Relaxed structures: R-3m NaTmS2(0001) on P63/mmc YCuO2(10-10)

6 cells of NaTmS2(0001) on 2 of YCuO2(10-10), with [1-100] along [1-210]; the film is strained by +4.3% and −2.9% in the plane and −0.3% along its normal. The learned potential PET-MAD placed the film on the substrate, for up to three pairs of terminations. DFT then relaxed up to 6 Å on each side of the interface, with the rest of the substrate held and the rest of the film rigid, and the same atoms of each slab alone.

The interface (24 Cu, 18 Na, 48 O, 36 S, 18 Tm and 24 Y atoms), relaxed in r2SCAN+rVV10:
168
Lattice="7.0377 0 0 0 11.3472 0 0 0 51.2" pbc="T T F"
O 0.004 1.032 6.513
O 3.523 1.032 6.513
Cu 0.005 2.835 6.546
Cu 3.523 2.835 6.546
O 3.514 4.636 6.516
O 7.033 4.636 6.516
Y 1.762 0.182 7.44
Y 5.281 0.182 7.44
Y 1.755 5.492 7.441
Y 5.274 5.492 7.441
O 3.517 6.703 8.412
O 7.036 6.703 8.412
O 0.005 10.316 8.413
O 3.523 10.316 8.413
Cu 0.002 8.51 8.505
Cu 3.521 8.51 8.505
O 1.761 1.027 9.474
O 5.28 1.027 9.474
Cu 1.76 2.837 9.465
Cu 5.279 2.837 9.465
O 1.759 4.646 9.475
O 5.278 4.646 9.475
Y 3.518 5.713 10.46
Y 7.037 5.713 10.46
Y 0.001 11.309 10.46
Y 3.52 11.309 10.46
O 1.759 6.698 11.48
O 5.278 6.698 11.48
Cu 1.759 8.51 11.48
Cu 5.278 8.51 11.48
O 1.759 10.323 11.48
O 5.278 10.323 11.48
O 0 1.024 12.495
O 3.519 1.024 12.495
Cu 0 2.837 12.495
Cu 3.519 2.837 12.495
O 0 4.649 12.495
O 3.519 4.649 12.495
Y 1.759 0 13.511
Y 5.278 0 13.511
Y 1.759 5.674 13.511
Y 5.278 5.674 13.511
O 0 6.698 14.527
O 3.519 6.698 14.527
Cu 0 8.51 14.527
Cu 3.519 8.51 14.527
O 0 10.323 14.527
O 3.519 10.323 14.527
O 1.759 1.024 15.543
O 5.278 1.024 15.543
Cu 1.759 2.837 15.543
Cu 5.278 2.837 15.543
O 1.759 4.649 15.543
O 5.278 4.649 15.543
Y 0 0 16.559
Y 3.519 0 16.559
Y 0 5.674 16.559
Y 3.519 5.674 16.559
O 1.759 6.698 17.574
O 5.278 6.698 17.574
Cu 1.759 8.51 17.574
Cu 5.278 8.51 17.574
O 1.759 10.323 17.574
O 5.278 10.323 17.574
O 0.001 1.031 18.591
O 3.519 1.031 18.588
Cu 0.007 2.834 18.591
Cu 3.512 2.834 18.591
O 0.001 4.638 18.587
O 3.518 4.638 18.584
Y 1.763 0.027 19.604
Y 5.275 0.037 19.613
Y 1.763 5.64 19.602
Y 5.275 5.63 19.611
O 3.522 6.695 20.615
O 7.035 6.69 20.605
Cu 3.533 8.505 20.639
Cu 7.026 8.504 20.642
O 3.522 10.315 20.613
O 7.036 10.319 20.603
O 1.777 1.032 21.643
Cu 1.78 2.828 21.566
Cu 5.261 2.829 21.618
O 1.777 4.625 21.635
O 5.263 1.033 21.666
O 5.261 4.624 21.657
Y 0.025 5.784 22.61
Y 3.493 5.837 22.649
Y 0.026 11.214 22.613
Y 3.494 11.164 22.651
Cu 5.298 8.496 23.382
O 1.733 6.703 23.496
O 5.301 6.693 23.529
Cu 1.732 8.497 23.539
O 1.735 10.291 23.493
O 5.302 10.3 23.527
Na 5.608 2.808 25.68
Na 5.593 6.677 25.746
Na 5.594 10.288 25.746
S 6.864 0.908 27.003
S 3.36 2.807 27.042
S 6.864 4.707 27.003
S 3.352 6.598 27.124
S 6.873 8.481 27.132
S 3.353 10.362 27.124
Tm 1.061 2.807 28.48
Tm 1.073 6.589 28.527
Tm 1.073 10.372 28.527
Tm 4.522 0.912 28.575
Tm 4.522 4.701 28.575
Tm 4.526 8.48 28.628
S 2.218 0.939 30.022
S 5.79 2.807 30.002
S 2.218 4.675 30.022
S 5.778 6.567 30.046
S 5.778 10.394 30.046
S 2.211 8.48 30.062
Na 6.944 0.915 31.82
Na 3.425 2.807 31.82
Na 6.944 4.698 31.82
Na 3.425 6.589 31.82
Na 6.944 8.48 31.82
Na 3.425 10.371 31.82
S 4.566 0.915 33.604
S 1.048 2.806 33.604
S 4.566 4.697 33.604
S 1.048 6.588 33.604
S 4.566 8.48 33.604
S 1.048 10.371 33.604
Tm 2.254 0.915 35.084
Tm 5.773 2.806 35.084
Tm 2.254 4.697 35.084
Tm 5.773 6.589 35.084
Tm 2.254 8.48 35.084
Tm 5.773 10.371 35.084
S 6.977 0.915 36.565
S 3.458 2.806 36.565
S 6.977 4.697 36.565
S 3.458 6.588 36.565
S 6.977 8.479 36.565
S 3.458 10.371 36.565
Na 4.598 0.915 38.349
Na 1.08 2.807 38.349
Na 4.598 4.698 38.349
Na 1.08 6.589 38.349
Na 4.598 8.48 38.349
Na 1.08 10.371 38.349
S 2.292 0.915 40.13
S 5.749 2.806 40.132
S 2.292 4.697 40.13
S 5.749 6.588 40.132
S 2.292 8.479 40.13
S 5.749 10.371 40.132
Tm 7.016 0.912 41.607
Tm 7.016 4.694 41.607
Tm 7.016 8.477 41.607
Tm 3.445 2.803 41.707
Tm 3.445 6.585 41.707
Tm 3.445 10.368 41.707
S 4.702 0.914 43.215
S 1.139 2.805 43.158
S 4.702 4.696 43.215
S 1.139 6.587 43.158
S 4.702 8.479 43.215
S 1.139 10.37 43.158
Na 5.941 2.804 44.574
Na 5.941 6.587 44.574
Na 5.941 10.369 44.574

The strained slab of R-3m NaTmS2(0001) alone (18 Na, 36 S and 18 Tm atoms), relaxed in r2SCAN+rVV10:
72
Lattice="7.0377 0 0 0 11.3472 0 0 0 32" pbc="T T F"
Na 5.62 2.803 6.592
Na 5.62 6.585 6.593
Na 5.62 10.368 6.593
S 6.867 0.912 7.951
S 3.382 2.803 8.002
S 6.867 4.694 7.951
S 3.382 6.585 8.003
S 6.867 8.477 7.951
S 3.382 10.368 8.003
Tm 1.083 2.803 9.412
Tm 1.083 6.585 9.412
Tm 1.083 10.368 9.412
Tm 4.541 0.912 9.503
Tm 4.541 4.694 9.503
Tm 4.541 8.477 9.503
S 2.226 0.912 10.936
S 5.801 2.803 10.94
S 2.226 4.694 10.935
S 5.801 6.585 10.94
S 2.226 8.477 10.936
S 5.801 10.368 10.94
Na 6.961 0.912 12.732
Na 3.442 2.803 12.732
Na 6.961 4.695 12.732
Na 3.442 6.586 12.732
Na 6.961 8.477 12.732
Na 3.442 10.368 12.732
S 4.583 0.912 14.515
S 1.064 2.803 14.515
S 4.583 4.694 14.515
S 1.064 6.585 14.515
S 4.583 8.477 14.515
S 1.064 10.368 14.515
Tm 2.271 0.912 15.996
Tm 5.79 2.803 15.996
Tm 2.271 4.694 15.996
Tm 5.79 6.585 15.996
Tm 2.271 8.477 15.996
Tm 5.79 10.368 15.996
S 6.993 0.911 17.477
S 3.474 2.803 17.477
S 6.993 4.694 17.477
S 3.474 6.585 17.477
S 6.993 8.476 17.477
S 3.474 10.367 17.477
Na 4.615 0.912 19.261
Na 1.096 2.803 19.261
Na 4.615 4.695 19.261
Na 1.096 6.586 19.261
Na 4.615 8.477 19.261
Na 1.096 10.368 19.261
S 2.309 0.911 21.042
S 5.765 2.803 21.043
S 2.309 4.694 21.042
S 5.765 6.585 21.043
S 2.309 8.476 21.042
S 5.765 10.367 21.043
Tm 7.032 0.909 22.518
Tm 7.032 4.691 22.518
Tm 7.032 8.474 22.518
Tm 3.461 2.8 22.618
Tm 3.461 6.582 22.618
Tm 3.461 10.365 22.618
S 4.719 0.911 24.126
S 1.155 2.802 24.069
S 4.719 4.693 24.126
S 1.155 6.584 24.069
S 4.719 8.475 24.126
S 1.155 10.367 24.069
Na 5.958 2.801 25.485
Na 5.958 6.583 25.485
Na 5.958 10.366 25.485
